Relaxed surfaces of S10Y11SrZn2 (P4/nmm)

Miller indices refer to the conventional cell with roughly a = 5.6 Å, c = 33.7 Å. A slab's termination, or an adsorbate's site, needn't be the most stable one. Unless it was free, the lattice is the bulk crystal's, which may come from another functional.

A (001) slab with S2Sr2 beyond the crystal's formula (S22Sr4Y22Zn4), relaxed in r2SCAN:
52
Lattice="5.6228 0 0 0 5.6228 0 0 0 49.1202" pbc="T T F"
S 0 0 7.732
Sr 2.811 0 7.735
Sr 0 2.811 7.709
S 2.811 2.811 7.732
Y 0 0 10.621
S 2.811 0 10.61
S 0 2.811 10.596
Y 2.811 2.811 10.621
S 0 0 13.342
S 2.811 2.811 13.342
Y 2.811 0 13.398
Y 0 2.811 13.359
Y 0 0 16.15
S 2.811 0 16.147
Y 2.811 2.811 16.15
Zn 0 2.811 16.179
Y 2.811 0 18.923
S 0 0 18.952
Y 0 2.811 19.003
S 2.811 2.811 18.952
Y 0 0 21.757
Zn 2.811 0 21.757
S 0 2.811 21.759
Y 2.811 2.811 21.757
Y 0 2.811 24.528
S 0 0 24.56
Y 2.811 0 24.592
S 2.811 2.811 24.56
Y 0 0 27.363
S 2.811 0 27.361
Zn 0 2.811 27.363
Y 2.811 2.811 27.363
Y 2.811 0 30.118
S 0 0 30.168
Y 0 2.811 30.197
S 2.811 2.811 30.168
Zn 2.811 0 32.941
Y 0 0 32.97
S 0 2.811 32.973
Y 2.811 2.811 32.97
Y 0 2.811 35.722
S 0 0 35.778
Y 2.811 0 35.761
S 2.811 2.811 35.778
Y 0 0 38.499
S 2.811 0 38.524
S 0 2.811 38.51
Y 2.811 2.811 38.499
S 0 0 41.388
Sr 2.811 0 41.412
Sr 0 2.811 41.386
S 2.811 2.811 41.388

A (001) slab with S2Sr4 beyond the crystal's formula (S42Sr8Y44Zn8), relaxed in r2SCAN:
102
Lattice="7.9519 0 0 0 7.9519 0 0 0 49.1202" pbc="T T F"
Sr 1.939 2.037 7.666
Sr 6.013 2.037 7.691
Sr 1.939 5.915 7.691
Sr 6.013 5.915 7.666
S 0 0 7.762
S 3.976 0 7.765
S 3.976 3.976 7.762
Y 0 0 10.622
Y 3.976 0 10.602
S 1.986 1.99 10.592
S 5.964 1.988 10.607
Y 3.976 3.976 10.622
S 1.988 5.964 10.607
S 5.966 5.962 10.592
Y 0 3.976 10.69
S 0 0 13.344
S 3.976 0 13.341
S 3.976 3.976 13.344
Y 1.99 1.986 13.357
Y 5.967 1.991 13.396
S 0 3.976 13.369
Y 1.985 5.961 13.396
Y 5.962 5.966 13.357
Y 3.976 0 16.144
S 5.962 1.986 16.149
S 1.99 5.966 16.149
Y 0 0 16.151
Zn 1.988 1.988 16.182
Y 0 3.976 16.161
Y 3.976 3.976 16.151
Zn 5.964 5.964 16.182
Y 5.964 1.988 18.923
Y 1.988 5.964 18.923
S 0 0 18.953
S 3.976 0 18.951
Y 1.988 1.987 19.005
S 0 3.976 18.958
S 3.976 3.976 18.953
Y 5.963 5.964 19.005
Y 0 0 21.757
Y 3.976 0 21.756
S 1.988 1.988 21.761
Zn 5.964 1.988 21.758
Y 0 3.976 21.759
Y 3.976 3.976 21.756
Zn 1.988 5.964 21.758
S 5.964 5.964 21.761
Y 1.988 1.988 24.527
Y 5.964 5.964 24.527
S 0 0 24.561
S 3.976 0 24.56
Y 5.964 1.988 24.593
S 0 3.976 24.561
S 3.976 3.976 24.559
Y 1.988 5.964 24.593
Y 0 0 27.365
Y 3.976 0 27.363
Zn 1.988 1.988 27.362
S 5.964 1.988 27.359
Y 0 3.976 27.364
Y 3.976 3.976 27.361
S 1.988 5.964 27.359
Zn 5.964 5.964 27.362
Y 5.964 1.987 30.115
Y 1.988 5.964 30.115
S 0 0 30.17
S 3.976 0 30.167
Y 1.988 1.988 30.197
S 0 3.976 30.167
S 3.976 3.976 30.162
Y 5.964 5.964 30.197
Zn 5.964 1.988 32.938
Zn 1.988 5.964 32.938
Y 0 0 32.976
Y 3.976 0 32.969
S 1.986 1.986 32.971
Y 0 3.976 32.969
Y 3.976 3.976 32.959
S 5.966 5.966 32.971
Y 1.991 1.991 35.725
Y 5.961 5.961 35.725
S 0 0 35.779
S 3.976 0 35.777
Y 5.966 1.986 35.764
S 0 3.976 35.777
S 3.976 3.976 35.751
Y 1.986 5.966 35.764
Y 3.976 3.976 38.43
Y 0 0 38.518
Y 3.976 0 38.498
S 1.988 1.988 38.514
S 5.962 1.99 38.528
Y 0 3.976 38.498
S 1.99 5.962 38.528
S 5.964 5.964 38.514
S 0 0 41.355
S 3.976 0 41.358
Sr 2.037 2.037 41.429
S 0 3.976 41.358
Sr 5.915 5.915 41.429
Sr 5.915 2.037 41.454
Sr 2.037 5.915 41.454

A (001) slab with S18Y22Zn4 beyond the crystal's formula (S38Sr2Y44Zn8), relaxed in r2SCAN:
92
Lattice="5.6228 0 0 0 5.6228 0 0 0 76.9962" pbc="T T F"
S 2.811 0 7.569
S 0 2.811 7.575
Y 0 0 7.865
Y 2.811 2.811 7.865
Y 0 2.811 10.413
S 0 0 10.479
Y 2.811 0 10.452
S 2.811 2.811 10.479
Y 0 0 13.241
S 2.811 0 13.233
Y 2.811 2.811 13.241
Zn 0 2.811 13.255
S 0 0 16.042
Y 2.811 0 16.012
S 2.811 2.811 16.042
Y 0 2.811 16.088
Y 0 0 18.845
Zn 2.811 0 18.847
S 0 2.811 18.847
Y 2.811 2.811 18.845
S 0 0 21.649
Y 0 2.811 21.613
S 2.811 2.811 21.649
Y 2.811 0 21.68
S 2.811 0 24.449
Zn 0 2.811 24.449
Y 0 0 24.451
Y 2.811 2.811 24.451
Y 2.811 0 27.204
S 0 0 27.254
Y 0 2.811 27.284
S 2.811 2.811 27.254
Zn 2.811 0 30.028
Y 0 0 30.056
S 0 2.811 30.054
Y 2.811 2.811 30.056
Y 2.811 0 32.838
Y 0 2.811 32.797
S 0 0 32.876
S 2.811 2.811 32.876
Y 0 0 35.602
S 2.811 0 35.594
S 0 2.811 35.576
Y 2.811 2.811 35.602
S 0 0 38.498
Sr 2.811 0 38.509
Sr 0 2.811 38.488
S 2.811 2.811 38.498
Y 0 0 41.394
S 2.811 0 41.42
S 0 2.811 41.403
Y 2.811 2.811 41.394
S 0 0 44.121
S 2.811 2.811 44.121
Y 2.811 0 44.199
Y 0 2.811 44.158
Y 0 0 46.94
S 2.811 0 46.942
Y 2.811 2.811 46.94
Zn 0 2.811 46.969
S 0 0 49.742
Y 2.811 0 49.712
S 2.811 2.811 49.742
Y 0 2.811 49.792
Y 0 0 52.545
Zn 2.811 0 52.547
S 0 2.811 52.548
Y 2.811 2.811 52.545
S 0 0 55.347
Y 0 2.811 55.316
S 2.811 2.811 55.347
Y 2.811 0 55.383
S 2.811 0 58.15
Zn 0 2.811 58.149
Y 0 0 58.151
Y 2.811 2.811 58.151
Y 2.811 0 60.908
S 0 0 60.954
Y 0 2.811 60.984
S 2.811 2.811 60.954
Zn 2.811 0 63.741
Y 0 0 63.755
S 0 2.811 63.763
Y 2.811 2.811 63.755
S 0 0 66.517
Y 0 2.811 66.544
S 2.811 2.811 66.517
Y 2.811 0 66.583
Y 0 0 69.131
Y 2.811 2.811 69.131
S 2.811 0 69.422
S 0 2.811 69.427
